Relaxed point defects in Ag3PbS4 (I-42m)

Each is one defect in a periodic cell, named by the atoms that it adds and removes. Nearby atoms may have rearranged, and its site needn't be the most stable one. Unless it was free, the lattice is the bulk crystal's, which may come from another functional.

One Ag vacancy (Ag17Pb6S24), relaxed in r2SCAN+rVV10:
47
Lattice="2.8833 -8.6498 -5.8 2.8833 8.6498 -5.8 8.6498 -2.8833 5.8" pbc="T T T"
Ag 5.686 -2.875 -8.598
S 6.44 2.327 -7.383
S 10.144 -1.575 -7.311
S 4.248 -1.376 -7.255
S 4.87 3.599 -7.305
S 7.166 -4.312 -7.232
Ag 2.901 -2.926 -5.83
Ag 8.608 -2.876 -5.804
Pb 5.688 0.19 -5.804
Pb 5.64 -5.72 -5.748
Ag 14.283 -2.755 -5.672
Ag 2.935 2.727 -5.73
Pb 5.734 5.613 -5.712
S 9.719 1.357 -4.702
S 10.144 -4.264 -4.399
S 7.153 -1.42 -4.422
S 4.192 7.17 -4.359
S 7.199 -7.126 -4.297
S 4.165 -4.341 -4.267
S 13.048 -1.159 -4.28
S 4.192 1.342 -4.103
S 7.249 4.337 -4.12
Ag 6.113 -9.053 -3.306
Ag 11.688 -2.814 -3.082
Ag 5.653 -2.817 -3.022
Ag 8.693 -5.647 -2.938
Ag 8.612 -0.041 -2.923
Ag 2.667 -0.183 -2.787
Ag 5.704 2.858 -2.845
S 10.098 -7.141 -1.569
S 7.168 -4.217 -1.595
S 10.187 -1.406 -1.592
S 7.17 1.363 -1.478
S 4.26 -1.5 -1.408
S 1.346 1.41 -1.436
S 10.296 4.195 -1.415
Pb 8.644 -8.638 -0.094
Ag 5.594 -5.48 -0.144
Pb 8.672 -2.8 -0.1
Ag 5.645 0.023 0.004
Pb 8.674 2.815 -0.026
S 10.005 -4.395 1.389
S 7.202 -1.375 1.413
S 10.194 1.389 1.435
Ag 8.021 -5.561 2.299
Ag 8.676 0.015 2.872
Ag 6.061 -2.927 2.967
